Relaxed point defects in NiV4S8 (C2/m)

Each is one defect in a periodic cell, named by the atoms that it adds and removes. Nearby atoms may have rearranged, and its site needn't be the most stable one. Unless it was free, the lattice is the bulk crystal's, which may come from another functional.

One V vacancy (Ni6S48V23, net moment 5 μB), relaxed in r2SCAN:
77
Lattice="11.1954 0 -0.0053 -0.0997 -10.1839 -5.7988 -0.3989 -20.3677 -23.1951" pbc="T T T"
S 6.5 -28.86 -28.016
S 0.943 -28.818 -27.991
S 9.461 -27.171 -27.003
V 7.907 -25.678 -26.116
S 6.403 -27.175 -25.175
S 6.801 -23.763 -25.042
S 9.344 -25.475 -24.157
S 3.788 -22.114 -24.168
S 3.747 -25.449 -24.15
V 2.383 -23.618 -23.408
Ni 5.182 -23.815 -23.235
Ni -0.189 -20.368 -23.178
V 8.093 -23.637 -22.99
S 1.043 -22.101 -22.192
S 6.599 -22.06 -22.217
S 3.613 -23.775 -21.337
S 9.249 -20.368 -21.342
S 3.852 -20.368 -21.212
V 2.402 -21.834 -20.362
V 2.402 -18.902 -20.362
V 8.031 -22.257 -20.305
V 8.031 -18.479 -20.305
S 0.935 -20.368 -19.382
S 6.89 -20.368 -19.232
S 1.288 -16.962 -19.23
S 3.859 -18.68 -18.39
S 9.487 -18.667 -18.373
V 2.494 -20.368 -17.645
V 7.996 -17.007 -17.631
Ni 5.276 -20.368 -17.41
Ni 10.89 -16.959 -17.396
V 2.491 -16.97 -17.168
S 6.76 -15.233 -16.454
S 1.114 -18.681 -16.416
S 6.707 -18.705 -16.407
S 1.124 -15.295 -16.399
S 9.301 -16.97 -15.555
S 4.021 -17 -15.416
S 9.661 -13.564 -15.406
V 2.533 -15.519 -14.477
V 8.107 -15.058 -14.519
S 6.603 -13.561 -13.578
S 1.388 -13.59 -13.431
S 3.946 -15.287 -12.552
S 9.543 -15.26 -12.559
S 3.959 -11.871 -12.591
S 9.587 -11.885 -12.574
V 8.096 -13.544 -11.832
Ni 10.989 -13.592 -11.597
V 2.59 -13.581 -11.369
V 8.268 -10.184 -11.373
S 1.214 -11.87 -10.617
S 6.807 -11.847 -10.608
S 9.401 -13.581 -9.756
S 3.826 -10.184 -9.752
S 9.77 -10.184 -9.61
V 2.596 -12.033 -8.662
V 8.236 -11.674 -8.699
V 8.236 -8.694 -8.699
V 2.596 -8.334 -8.662
S 1.487 -10.184 -7.707
S 6.755 -10.184 -7.736
S 1.135 -6.812 -7.72
S 7.1 -6.789 -7.646
S 9.745 -8.516 -6.788
S 4.088 -8.437 -6.772
V 8.303 -10.184 -6.009
V 2.682 -6.934 -6.012
Ni 5.481 -6.737 -5.839
V 8.392 -6.914 -5.593
S 6.959 -5.134 -4.857
S 1.324 -5.073 -4.801
S 3.913 -6.777 -3.941
S 4.221 -3.368 -3.819
V 2.732 -4.849 -2.88
S 1.235 -3.372 -1.922
S 9.845 -1.668 -0.989
